Relaxed structures: Fm-3m Pt(110) on P63mc MoN(10-11)

4 cells of Pt(110) on 1 of MoN(10-11), with [1-10] along [1-210]; the film is strained by +3.0% and −4.6% in the plane and +1.7% along its normal. The learned potential PET-MAD placed the film on the substrate, for up to three pairs of terminations. DFT then relaxed up to 6 Å on each side of the interface, with the rest of the substrate held and the rest of the film rigid, and the same atoms of each slab alone.

The interface (32 Mo, 32 N and 36 Pt atoms), relaxed in r2SCAN+rVV10:
100
Lattice="5.7333 0 0 2.8667 7.512 0 0 0 40.32" pbc="T T F"
N 4.295 6.746 6.96
N 7.167 6.749 6.957
Mo 1.426 1.411 7.39
Mo 4.306 1.41 7.394
Mo 2.861 5.331 7.389
Mo 5.734 5.321 7.402
N 1.435 3.567 7.454
N 4.299 3.567 7.453
N 5.736 0.843 8.843
N 2.862 0.864 8.824
Mo 2.872 2.974 8.903
Mo 5.729 2.968 8.897
Mo 4.336 6.71 9.073
Mo 7.131 6.71 9.072
N 2.867 5.147 9.409
N 5.732 5.105 9.464
N 4.297 2.624 10.59
N 1.429 2.665 10.58
Mo 2.814 1.056 11.036
Mo 5.768 1.072 11.055
Mo 4.218 4.765 11.068
Mo 7.245 4.782 11.07
N 4.296 6.913 11.262
N 7.166 6.95 11.255
N 5.733 4.23 12.481
N 2.867 4.096 12.597
Mo 2.867 6.264 12.714
Mo 1.318 2.552 12.765
Mo 4.416 2.552 12.765
Mo 5.733 6.326 12.838
N 2.867 1.019 13.1
N 5.733 0.886 13.218
N 4.301 5.869 14.342
N 7.165 5.869 14.342
Mo 1.549 0.526 14.728
Mo 4.184 0.526 14.728
Mo 5.733 4.211 14.701
Mo 2.867 4.326 14.778
N 1.432 2.661 14.964
N 4.301 2.661 14.964
N 2.862 7.471 16.203
N 5.737 7.37 16.302
Mo 2.875 2.033 16.446
Mo 5.727 2.055 16.491
Mo 4.197 5.798 16.473
Mo 7.27 5.797 16.477
N 2.868 4.172 16.922
N 5.734 4.261 16.853
N 1.432 1.621 18.052
N 4.301 1.654 18.058
Mo 5.706 0.037 18.431
Mo 2.896 0.077 18.454
Mo 4.351 3.836 18.506
Mo 7.097 3.826 18.503
N 4.288 5.943 18.706
N 7.166 5.921 18.702
N 2.858 3.288 19.918
N 5.725 3.199 19.958
Mo 1.487 1.552 20.146
Mo 4.23 1.559 20.152
Mo 2.868 5.324 20.169
Mo 5.729 5.361 20.162
N 2.859 0.076 20.539
N 5.724 0.196 20.516
Pt 2.865 3.231 22.056
Pt 5.732 3.275 22.058
Pt 2.862 6.837 22.328
Pt 5.733 6.829 22.382
Pt 1.427 1.328 23.464
Pt 4.306 1.33 23.464
Pt 4.283 4.972 23.609
Pt 7.168 4.972 23.612
Pt 2.862 3.12 24.948
Pt 5.728 3.125 24.941
Pt 2.861 6.923 24.993
Pt 5.728 6.923 25.013
Pt 1.425 1.279 26.37
Pt 4.297 1.278 26.37
Pt 4.294 5.007 26.393
Pt 7.164 5.006 26.393
Pt 2.864 3.138 27.792
Pt 5.73 3.138 27.792
Pt 2.864 6.894 27.792
Pt 5.73 6.894 27.792
Pt 1.431 1.26 29.178
Pt 4.298 1.26 29.178
Pt 4.298 5.016 29.178
Pt 7.164 5.016 29.178
Pt 2.865 3.139 30.601
Pt 5.732 3.139 30.601
Pt 2.865 6.895 30.601
Pt 5.732 6.895 30.601
Pt 1.435 1.26 32.083
Pt 4.301 1.26 32.083
Pt 4.301 5.016 32.083
Pt 7.168 5.016 32.083
Pt 2.87 3.138 33.329
Pt 5.737 3.138 33.329
Pt 2.87 6.894 33.329
Pt 5.737 6.894 33.329

The slab of P63mc MoN(10-11) alone (32 Mo and 32 N atoms), relaxed in r2SCAN+rVV10:
64
Lattice="5.7333 0 0 2.8667 7.512 0 0 0 26.88" pbc="T T F"
N 4.295 6.746 6.645
N 7.167 6.749 6.643
Mo 1.426 1.411 7.075
Mo 4.306 1.41 7.079
N 1.435 3.567 7.14
N 4.299 3.567 7.138
Mo 2.861 5.331 7.074
Mo 5.734 5.321 7.087
N 5.736 0.843 8.528
N 2.862 0.864 8.509
Mo 2.872 2.974 8.588
Mo 5.729 2.968 8.582
Mo 4.336 6.71 8.758
Mo 7.131 6.71 8.757
N 2.867 5.147 9.095
N 5.732 5.105 9.15
N 4.297 2.624 10.275
N 1.429 2.665 10.265
Mo 2.814 1.056 10.721
Mo 5.768 1.072 10.74
Mo 4.218 4.765 10.753
Mo 7.245 4.782 10.755
N 4.296 6.913 10.948
N 7.166 6.95 10.941
N 5.733 4.23 12.166
N 2.867 4.096 12.283
Mo 1.318 2.552 12.45
Mo 4.416 2.552 12.45
Mo 2.867 6.264 12.4
Mo 5.733 6.326 12.523
N 2.867 1.019 12.785
N 5.733 0.886 12.903
N 4.301 5.869 14.027
N 7.165 5.869 14.027
Mo 1.549 0.526 14.413
Mo 4.184 0.526 14.413
Mo 5.733 4.211 14.386
Mo 2.867 4.326 14.463
N 1.432 2.661 14.65
N 4.301 2.661 14.65
N 2.862 7.462 15.902
N 5.734 7.37 15.989
Mo 2.875 2.036 16.122
Mo 5.729 2.048 16.147
Mo 4.204 5.785 16.149
Mo 7.262 5.781 16.152
N 2.869 4.169 16.62
N 5.736 4.251 16.574
N 1.431 1.679 17.726
N 4.306 1.686 17.732
Mo 5.73 0.126 18.155
Mo 2.87 0.15 18.169
Mo 4.319 3.86 18.25
Mo 7.126 3.861 18.249
N 4.284 5.984 18.354
N 7.171 5.983 18.352
N 2.862 3.283 19.711
N 5.726 3.263 19.717
Mo 1.436 1.514 19.798
Mo 4.271 1.519 19.801
Mo 2.862 5.396 19.802
Mo 5.73 5.415 19.792
N 5.721 0.109 20.239
N 2.855 0.083 20.255

The strained slab of Fm-3m Pt(110) alone (36 Pt atoms), relaxed in r2SCAN+rVV10:
36
Lattice="5.7333 0 0 2.8667 7.512 0 0 0 25.6" pbc="T T F"
Pt 2.867 3.173 7.309
Pt 5.734 3.173 7.309
Pt 2.867 6.929 7.309
Pt 5.734 6.929 7.309
Pt 1.433 1.295 8.551
Pt 4.3 1.295 8.551
Pt 4.3 5.051 8.551
Pt 7.166 5.051 8.551
Pt 2.865 3.173 10.031
Pt 5.732 3.173 10.031
Pt 2.865 6.929 10.031
Pt 5.732 6.929 10.031
Pt 1.431 1.295 11.403
Pt 4.298 1.295 11.403
Pt 4.298 5.051 11.403
Pt 7.165 5.051 11.403
Pt 2.865 3.173 12.807
Pt 5.731 3.173 12.807
Pt 2.865 6.929 12.807
Pt 5.731 6.929 12.807
Pt 1.432 1.295 14.193
Pt 4.299 1.295 14.193
Pt 4.299 5.051 14.193
Pt 7.165 5.051 14.193
Pt 2.866 3.174 15.616
Pt 5.733 3.174 15.616
Pt 2.866 6.93 15.616
Pt 5.733 6.93 15.616
Pt 1.436 1.296 17.098
Pt 4.302 1.296 17.098
Pt 4.302 5.052 17.098
Pt 7.169 5.052 17.098
Pt 2.872 3.174 18.344
Pt 5.738 3.174 18.344
Pt 2.872 6.93 18.344
Pt 5.738 6.93 18.344
